Relaxed structures from a DFT study of NH2 adsorbed on bare Ni(111)

They can include metastable forms and reference structures, such as a clean host or a free molecule. Learned potentials proposed many of the starting structures, and made any amorphous part.

A slab (H2NNi64, net moment 49.9 μB), relaxed in r2SCAN+rVV10 with the first 32 atoms held:
67
Lattice="9.8011 0 0 -4.9006 8.488 0 0 0 23" pbc="T T F"
Ni 0 1.415 5
Ni 2.45 1.415 5
Ni 4.901 1.415 5
Ni 7.351 1.415 5
Ni -1.225 3.537 5
Ni 1.225 3.537 5
Ni 3.675 3.537 5
Ni 6.126 3.537 5
Ni -2.45 5.659 5
Ni 0 5.659 5
Ni 2.45 5.659 5
Ni 4.901 5.659 5
Ni -3.675 7.781 5
Ni -1.225 7.781 5
Ni 1.225 7.781 5
Ni 3.675 7.781 5
Ni 1.225 0.707 7.001
Ni 3.675 0.707 7.001
Ni 6.126 0.707 7.001
Ni 8.576 0.707 7.001
Ni 0 2.829 7.001
Ni 2.45 2.829 7.001
Ni 4.901 2.829 7.001
Ni 7.351 2.829 7.001
Ni -1.225 4.951 7.001
Ni 1.225 4.951 7.001
Ni 3.675 4.951 7.001
Ni 6.126 4.951 7.001
Ni -2.45 7.073 7.001
Ni 0 7.073 7.001
Ni 2.45 7.073 7.001
Ni 4.901 7.073 7.001
Ni -1.214 2.115 8.989
Ni 1.233 2.118 8.986
Ni 3.69 2.11 8.988
Ni 6.139 2.111 8.991
Ni -2.434 4.237 8.991
Ni 2.459 4.237 8.983
Ni 4.915 4.235 8.991
Ni 0.013 4.256 9.021
Ni -3.658 6.358 8.989
Ni -1.203 6.351 8.993
Ni 1.229 6.363 9.003
Ni 3.686 6.361 8.983
Ni -4.894 8.482 8.986
Ni -2.429 8.475 8.989
Ni 0.023 8.476 8.993
Ni 2.445 8.47 9.021
Ni 2.526 5.614 10.94
Ni -1.258 7.798 10.931
Ni 0.018 1.403 10.972
Ni 2.463 1.409 10.975
Ni 4.916 1.422 10.97
Ni 7.37 1.405 10.976
Ni -1.208 3.523 10.976
Ni 1.251 3.511 10.968
Ni 3.701 3.516 10.976
Ni 6.147 3.523 10.977
Ni -2.45 5.641 10.97
Ni 4.931 5.645 10.976
Ni -3.665 7.771 10.975
Ni 3.71 7.77 10.968
Ni 0.027 5.641 11.082
Ni 1.253 7.764 11.082
N 0.556 6.75 12.564
H -0.166 7.165 13.148
H 1.247 6.35 13.192

A slab (H2NNi64, net moment 39.7 μB), relaxed in rev-vdW-DF2 with the first 32 atoms held:
67
Lattice="9.8913 0 0 -4.9457 8.5661 0 0 0 23.2116" pbc="T T F"
Ni 0 1.428 5.046
Ni 2.472 1.428 5.046
Ni 4.946 1.428 5.046
Ni 7.419 1.428 5.046
Ni -1.236 3.57 5.046
Ni 1.236 3.57 5.046
Ni 3.709 3.57 5.046
Ni 6.182 3.57 5.046
Ni -2.473 5.711 5.046
Ni 0 5.711 5.046
Ni 2.473 5.711 5.046
Ni 4.946 5.711 5.046
Ni -3.709 7.853 5.046
Ni -1.236 7.853 5.046
Ni 1.236 7.853 5.046
Ni 3.709 7.853 5.046
Ni 1.236 0.714 7.065
Ni 3.709 0.714 7.065
Ni 6.182 0.714 7.065
Ni 8.655 0.714 7.065
Ni 0 2.855 7.065
Ni 2.472 2.855 7.065
Ni 4.946 2.855 7.065
Ni 7.419 2.855 7.065
Ni -1.236 4.997 7.065
Ni 1.236 4.997 7.065
Ni 3.709 4.997 7.065
Ni 6.182 4.997 7.065
Ni -2.473 7.138 7.065
Ni 0 7.138 7.065
Ni 2.473 7.138 7.065
Ni 4.946 7.138 7.065
Ni 0.011 0.001 9.072
Ni -1.226 2.143 9.073
Ni 1.244 2.14 9.081
Ni 3.712 2.137 9.076
Ni 6.186 2.133 9.075
Ni -2.466 4.276 9.067
Ni 0.006 4.301 9.108
Ni 2.476 4.279 9.076
Ni 4.949 4.279 9.077
Ni -3.708 6.426 9.066
Ni -1.226 6.425 9.092
Ni 1.232 6.414 9.085
Ni 3.71 6.423 9.075
Ni -2.451 8.554 9.11
Ni -0.008 8.558 9.085
Ni 2.478 8.564 9.063
Ni -2.527 5.676 11.03
Ni 1.292 7.876 11.025
Ni 0.005 1.426 11.075
Ni 2.477 1.423 11.077
Ni 4.95 1.435 11.067
Ni 7.429 1.43 11.071
Ni -1.24 3.553 11.069
Ni 1.241 3.567 11.077
Ni 3.711 3.563 11.076
Ni 6.179 3.555 11.074
Ni 2.489 5.701 11.069
Ni 4.937 5.704 11.072
Ni -3.724 7.85 11.069
Ni 3.721 7.852 11.07
Ni -0.001 5.699 11.206
Ni -1.246 7.844 11.204
N -0.571 6.802 12.665
H -1.274 6.391 13.287
H 0.153 7.227 13.254

A slab (H2NNi64, net moment 39.9 μB), relaxed in vdW-DF2 with the first 32 atoms held:
67
Lattice="10.2343 0 0 -5.1172 8.8632 0 0 0 24.0166" pbc="T T F"
Ni 0 1.478 5.221
Ni 2.558 1.478 5.221
Ni 5.118 1.478 5.221
Ni 7.676 1.478 5.221
Ni -1.279 3.693 5.221
Ni 1.279 3.693 5.221
Ni 3.837 3.693 5.221
Ni 6.397 3.693 5.221
Ni -2.558 5.909 5.221
Ni 0 5.909 5.221
Ni 2.558 5.909 5.221
Ni 5.118 5.909 5.221
Ni -3.837 8.125 5.221
Ni -1.279 8.125 5.221
Ni 1.279 8.125 5.221
Ni 3.837 8.125 5.221
Ni 1.279 0.738 7.31
Ni 3.837 0.738 7.31
Ni 6.397 0.738 7.31
Ni 8.955 0.738 7.31
Ni 0 2.954 7.31
Ni 2.558 2.954 7.31
Ni 5.118 2.954 7.31
Ni 7.676 2.954 7.31
Ni -1.279 5.17 7.31
Ni 1.279 5.17 7.31
Ni 3.837 5.17 7.31
Ni 6.397 5.17 7.31
Ni -2.558 7.386 7.31
Ni 0 7.386 7.31
Ni 2.558 7.386 7.31
Ni 5.118 7.386 7.31
Ni 0.011 0.005 9.384
Ni 7.679 0.001 9.37
Ni -1.27 2.222 9.384
Ni 1.285 2.217 9.395
Ni 3.837 2.212 9.389
Ni 6.396 2.208 9.387
Ni -2.554 4.425 9.376
Ni 2.557 4.431 9.389
Ni 5.116 4.429 9.39
Ni 0.004 4.459 9.435
Ni -1.272 6.65 9.415
Ni 1.266 6.637 9.403
Ni 3.832 6.649 9.386
Ni -3.841 6.652 9.375
Ni -2.534 8.85 9.436
Ni -0.016 8.853 9.403
Ni 5.116 1.487 11.45
Ni -2.646 5.862 11.4
Ni 1.353 8.165 11.392
Ni 0.001 1.48 11.458
Ni 2.558 1.474 11.464
Ni 7.684 1.487 11.453
Ni -1.29 3.678 11.452
Ni 1.278 3.695 11.464
Ni 3.83 3.689 11.46
Ni 6.381 3.675 11.457
Ni 2.569 5.903 11.452
Ni 5.093 5.904 11.455
Ni -3.861 8.125 11.453
Ni 3.85 8.129 11.451
Ni -0.009 5.892 11.634
Ni -1.305 8.121 11.631
N -0.611 7.035 13.126
H -1.308 6.625 13.745
H 0.106 7.457 13.714

A slab (H2NNi64, net moment 42 μB), relaxed in RPBE with the first 32 atoms held:
67
Lattice="10.0491 0 0 -5.0245 8.7028 0 0 0 23.5819" pbc="T T F"
Ni 0 1.451 5.126
Ni 2.512 1.451 5.126
Ni 5.025 1.451 5.126
Ni 7.537 1.451 5.126
Ni -1.256 3.627 5.126
Ni 1.256 3.627 5.126
Ni 3.768 3.627 5.126
Ni 6.281 3.627 5.126
Ni -2.512 5.802 5.126
Ni 0 5.802 5.126
Ni 2.512 5.802 5.126
Ni 5.025 5.802 5.126
Ni -3.768 7.978 5.126
Ni -1.256 7.978 5.126
Ni 1.256 7.978 5.126
Ni 3.768 7.978 5.126
Ni 1.256 0.725 7.178
Ni 3.768 0.725 7.178
Ni 6.281 0.725 7.178
Ni 8.793 0.725 7.178
Ni 0 2.901 7.178
Ni 2.512 2.901 7.178
Ni 5.025 2.901 7.178
Ni 7.537 2.901 7.178
Ni -1.256 5.076 7.178
Ni 1.256 5.076 7.178
Ni 3.768 5.076 7.178
Ni 6.281 5.076 7.178
Ni -2.512 7.252 7.178
Ni 0 7.252 7.178
Ni 2.512 7.252 7.178
Ni 5.025 7.252 7.178
Ni 0.014 0.001 9.214
Ni -1.243 2.177 9.214
Ni 1.265 2.173 9.223
Ni 3.773 2.169 9.218
Ni 6.285 2.166 9.216
Ni -2.504 4.343 9.207
Ni 2.516 4.347 9.218
Ni 5.029 4.346 9.218
Ni -3.765 6.527 9.207
Ni -1.244 6.526 9.238
Ni 1.251 6.515 9.228
Ni 3.769 6.525 9.216
Ni -0.007 8.692 9.229
Ni 2.519 8.7 9.204
Ni 0.008 4.371 9.254
Ni -2.487 8.688 9.255
Ni 0.009 1.447 11.244
Ni 2.521 1.443 11.247
Ni 5.032 1.456 11.236
Ni 7.552 1.452 11.238
Ni -1.257 3.607 11.237
Ni 1.264 3.623 11.247
Ni 3.772 3.618 11.245
Ni 6.279 3.608 11.241
Ni -2.571 5.761 11.196
Ni 2.532 5.79 11.238
Ni 5.016 5.793 11.241
Ni -3.78 7.972 11.238
Ni 1.322 8.003 11.19
Ni 3.786 7.976 11.238
Ni -0.001 5.794 11.397
Ni -1.26 7.961 11.394
N -0.587 6.905 12.883
H -1.289 6.495 13.503
H 0.131 7.329 13.475
